Relaxed structures: Pm-3m Cu3Au(111) on I4/mmm Gd2BiO2(001)

3 cells of Cu3Au(111) on 5 of Gd2BiO2(001), with [10-1] along [1-10]; the film is strained by +4.2% and +0.3% in the plane and −1.6% along its normal. The learned potential PET-MAD placed the film on the substrate, for up to three pairs of terminations. DFT then relaxed up to 6 Å on each side of the interface, with the rest of the substrate held and the rest of the film rigid, and the same atoms of each slab alone.

The interface (18 Au, 10 Bi, 54 Cu, 20 Gd and 20 O atoms), relaxed in r2SCAN+rVV10:
122
Lattice="3.8821 3.8821 0 -11.6463 7.7642 0 0 0 38.4" pbc="T T F"
Bi -3.891 3.882 7.029
Bi -0.009 3.882 7.029
Bi 3.873 3.882 7.029
Bi -7.773 7.764 7.029
Bi -3.891 7.764 7.029
Gd -1.952 1.942 9.493
Gd 1.93 1.942 9.493
Gd -5.835 5.824 9.493
Gd -1.952 5.824 9.493
Gd -5.835 9.706 9.493
O -0.009 1.943 10.597
O -1.95 3.883 10.597
O 1.932 3.883 10.597
O -7.774 5.825 10.597
O -3.891 5.825 10.597
O -0.009 5.825 10.597
O -9.714 7.765 10.597
O -5.832 7.765 10.597
O -1.95 7.765 10.597
O -7.774 9.707 10.597
Gd -3.893 3.885 11.676
Gd -0.011 3.885 11.676
Gd 3.871 3.885 11.676
Gd -7.775 7.767 11.676
Gd -3.893 7.767 11.676
Bi -1.941 1.941 13.876
Bi 1.941 1.941 13.876
Bi -5.823 5.823 13.876
Bi -1.941 5.823 13.876
Bi -5.823 9.705 13.876
Gd 0.004 0.013 16.072
Gd -3.885 3.88 16.08
Gd 0 3.885 16.087
Gd -7.764 7.769 16.073
Gd -3.883 7.767 16.084
O 0.005 1.944 17.235
O -1.947 3.888 17.217
O 1.947 3.878 17.222
O -7.766 5.83 17.221
O -3.874 5.823 17.235
O -0.008 5.825 17.248
O -9.703 7.774 17.233
O -5.825 7.778 17.235
O -1.94 7.76 17.227
O -7.765 9.714 17.198
Gd -1.934 1.944 18.308
Gd -5.828 5.822 18.3
Gd -1.948 5.816 18.34
Gd -9.683 9.715 18.327
Gd -5.838 9.722 18.315
Au -1.274 3.392 20.813
Au -6.506 4.545 20.848
Au -7.771 9.788 20.793
Cu -0.69 0.716 20.909
Cu -3.875 4.017 20.873
Cu -7.207 7.166 20.903
Cu -9.683 7.798 20.938
Cu 1.309 2.843 21.02
Cu 0.654 5.261 20.972
Cu -4.514 6.519 20.967
Cu -5.133 9.199 21.042
Cu -2.092 5.866 21.127
Au 0.828 1.209 23.004
Cu -1.749 1.859 23.002
Cu 2.794 3.134 23.041
Cu -5.019 5.064 23.015
Au -0.47 6.384 23.045
Au -5.679 7.651 23.031
Cu -8.238 8.341 23.006
Cu -6.332 10.248 23.041
Cu 0.129 3.788 23.067
Cu -2.412 4.377 23.077
Cu -7.569 5.715 23.055
Cu -3.076 7.063 23.098
Cu -0.296 2.309 25.127
Cu -2.881 2.956 25.144
Au 1.646 4.259 25.124
Cu -0.947 4.909 25.144
Au -3.546 5.543 25.136
Cu -6.128 6.19 25.138
Au -8.712 6.856 25.123
Cu -1.592 7.492 25.141
Cu -4.201 8.143 25.143
Cu -6.777 8.787 25.127
Cu -9.355 9.438 25.128
Cu -7.412 11.386 25.125
Cu -0.758 0.835 27.236
Cu 1.188 2.782 27.235
Au -1.399 3.425 27.236
Cu -3.989 4.076 27.235
Au -6.575 4.719 27.236
Cu 0.542 5.366 27.234
Cu -2.052 6.011 27.236
Cu -4.634 6.66 27.234
Cu -7.228 7.305 27.236
Cu -9.811 7.954 27.234
Cu -5.282 9.252 27.235
Au -7.869 9.895 27.236
Au 0.728 1.3 29.329
Cu -1.87 1.932 29.331
Cu 2.652 3.258 29.325
Cu 0.095 3.897 29.332
Cu -2.525 4.552 29.325
Cu -5.081 5.191 29.332
Cu -7.701 5.846 29.325
Au -0.566 6.476 29.329
Cu -3.164 7.108 29.331
Au -5.742 7.77 29.329
Cu -8.34 8.402 29.331
Cu -6.375 10.367 29.332
Cu -0.43 2.461 31.367
Cu -2.89 3.092 31.372
Cu -5.606 3.755 31.367
Cu -1.063 4.914 31.373
Cu -6.239 6.208 31.373
Cu -4.184 8.268 31.372
Cu -6.9 8.931 31.367
Cu -9.36 9.562 31.372
Cu -7.534 11.384 31.373
Au 1.554 4.359 31.478
Au -3.623 5.653 31.478
Au -8.799 6.947 31.478

The strained slab of Pm-3m Cu3Au(111) alone (18 Au and 54 Cu atoms), relaxed in r2SCAN+rVV10:
72
Lattice="3.8821 3.8821 0 -11.6463 7.7642 0 0 0 24" pbc="T T F"
Au -1.298 3.313 6.722
Au -6.475 4.607 6.722
Au -7.769 9.783 6.722
Cu -0.737 0.697 6.811
Cu 1.319 2.754 6.811
Cu -3.857 4.05 6.811
Cu 0.683 5.217 6.818
Cu -2.034 5.873 6.811
Cu -4.495 6.513 6.818
Cu -7.209 7.167 6.811
Cu -9.671 7.807 6.818
Cu -5.151 9.226 6.811
Au 0.819 1.194 8.849
Au -0.475 6.37 8.847
Au -5.651 7.664 8.848
Cu -1.764 1.849 8.857
Cu 2.772 3.124 8.864
Cu 0.163 3.777 8.856
Cu -2.404 4.417 8.864
Cu -5.013 5.071 8.856
Cu -7.58 5.711 8.864
Cu -3.058 7.025 8.857
Cu -8.234 8.319 8.857
Cu -6.307 10.248 8.856
Cu -0.299 2.307 10.95
Au 1.642 4.251 10.948
Au -3.534 5.545 10.948
Au -8.71 6.839 10.948
Cu -1.593 7.483 10.95
Cu -6.769 8.777 10.95
Cu -2.886 2.955 10.954
Cu -0.946 4.899 10.951
Cu -6.122 6.193 10.951
Cu -4.179 8.132 10.954
Cu -9.355 9.426 10.954
Cu -7.416 11.369 10.952
Cu -0.758 0.831 13.049
Cu 1.187 2.778 13.048
Au -1.4 3.421 13.049
Cu -3.989 4.072 13.048
Au -6.576 4.715 13.049
Cu 0.541 5.362 13.047
Cu -2.052 6.007 13.049
Cu -4.635 6.656 13.047
Cu -7.228 7.301 13.049
Cu -9.811 7.95 13.047
Cu -5.283 9.248 13.048
Au -7.87 9.891 13.049
Au 0.727 1.296 15.142
Cu -1.87 1.928 15.144
Cu 2.651 3.254 15.138
Cu 0.095 3.893 15.145
Cu -2.525 4.548 15.138
Cu -5.081 5.187 15.145
Cu -7.701 5.842 15.138
Au -0.567 6.472 15.142
Cu -3.164 7.104 15.144
Au -5.743 7.766 15.142
Cu -8.34 8.398 15.144
Cu -6.375 10.363 15.145
Cu -0.431 2.457 17.181
Cu -2.891 3.088 17.186
Cu -5.607 3.751 17.181
Cu -1.064 4.91 17.186
Cu -6.24 6.204 17.186
Cu -4.184 8.264 17.186
Cu -6.901 8.927 17.181
Cu -9.361 9.558 17.186
Cu -7.534 11.38 17.186
Au 1.553 4.355 17.291
Au -3.623 5.649 17.291
Au -8.799 6.943 17.291

The interface (18 Au, 10 Bi, 54 Cu, 20 Gd and 20 O atoms), relaxed in r2SCAN+rVV10:
122
Lattice="3.8821 3.8821 0 -11.6463 7.7642 0 0 0 38.4" pbc="T T F"
Gd -1.943 1.944 7.364
Gd 1.939 1.944 7.364
Gd -5.825 5.826 7.364
Gd -1.943 5.826 7.364
Gd -5.825 9.709 7.364
O -0.002 1.945 8.315
O -5.824 3.884 8.318
O -1.942 3.884 8.318
O 1.94 3.884 8.318
O -7.766 5.827 8.315
O -3.884 5.827 8.315
O -0.002 5.827 8.315
O -9.707 7.766 8.318
O -5.825 7.766 8.318
O -7.766 9.709 8.315
Gd -3.886 3.884 9.538
Gd -0.004 3.884 9.538
Gd 3.878 3.884 9.538
Gd -7.768 7.766 9.538
Gd -3.886 7.766 9.538
Bi -1.941 1.941 11.588
Bi 1.941 1.941 11.588
Bi -5.823 5.823 11.588
Bi -1.941 5.823 11.588
Bi -5.823 9.705 11.588
Gd -3.91 3.915 13.689
Gd 0.016 3.871 13.653
Gd -7.73 11.618 13.731
Gd -7.742 7.75 13.82
Gd -3.9 7.79 13.791
O 0.014 1.939 14.815
O -1.939 3.892 14.775
O 1.949 3.874 14.815
O -0.005 5.826 14.773
O -5.824 3.897 14.889
O -3.89 5.83 14.887
O -9.696 7.748 14.935
O -7.741 9.704 14.936
O -7.761 5.82 14.995
O -5.812 7.77 14.997
Gd -1.959 1.964 15.867
Gd -1.906 5.794 15.927
Gd 1.928 1.96 15.976
Gd -5.794 5.801 16.072
Gd -5.829 9.72 16.118
Bi 0.089 3.806 18.135
Bi -0.344 0.35 18.164
Bi -3.797 3.802 18.216
Bi -3.45 7.374 18.331
Bi -7.837 7.848 18.28
Au -6.05 6.073 20.433
Cu -0.264 2.135 20.466
Cu -2.783 2.801 20.538
Cu 1.763 4.16 20.466
Cu -3.449 5.474 20.479
Cu -1.567 7.355 20.486
Cu -9.18 9.196 20.507
Au -0.884 4.78 20.555
Cu -8.608 6.688 20.573
Cu -6.673 8.627 20.574
Au -7.286 11.187 20.625
Cu -4.101 8.002 20.696
Cu -0.697 0.715 22.625
Au 1.276 2.624 22.559
Cu -1.329 3.255 22.615
Au -3.919 3.938 22.603
Cu -6.471 4.622 22.634
Cu 0.65 5.228 22.611
Cu -1.98 5.882 22.608
Cu -4.606 6.491 22.634
Cu -7.127 7.145 22.651
Cu -9.726 7.817 22.671
Au -5.22 9.119 22.672
Cu -7.799 9.745 22.673
Cu 0.797 1.179 24.73
Au -1.788 1.808 24.74
Cu 2.723 3.104 24.733
Cu 0.156 3.743 24.702
Cu -2.434 4.391 24.727
Cu -5.008 5.03 24.747
Cu -0.487 6.336 24.725
Au -3.078 6.98 24.716
Au -8.254 8.273 24.743
Cu -7.611 5.684 24.753
Cu -5.664 7.63 24.755
Cu -6.318 10.218 24.768
Cu -0.306 2.264 26.838
Cu -2.889 2.913 26.836
Cu 1.639 4.211 26.838
Au -0.947 4.854 26.839
Cu -3.537 5.505 26.838
Au -6.124 6.148 26.839
Cu -8.713 6.799 26.838
Cu -1.6 7.44 26.838
Cu -4.183 8.089 26.836
Cu -6.776 8.734 26.838
Cu -9.359 9.383 26.836
Au -7.418 11.324 26.839
Cu -0.779 0.805 28.927
Au 1.179 2.728 28.932
Cu -1.418 3.36 28.934
Au -3.997 4.022 28.932
Cu -6.594 4.654 28.934
Cu 0.547 5.325 28.934
Cu -2.073 5.981 28.927
Cu -4.629 6.619 28.934
Cu -7.249 7.275 28.927
Cu -9.805 7.913 28.934
Au -5.291 9.198 28.932
Cu -7.888 9.83 28.934
Cu 0.682 1.167 30.976
Cu 2.738 3.227 30.975
Cu 0.021 3.889 30.97
Cu -2.438 4.521 30.975
Cu -5.155 5.183 30.97
Cu -7.614 5.815 30.975
Cu -0.612 6.343 30.976
Cu -5.788 7.637 30.976
Cu -6.449 10.359 30.97
Au -1.877 1.906 31.081
Au -3.171 7.082 31.081
Au -8.347 8.376 31.081
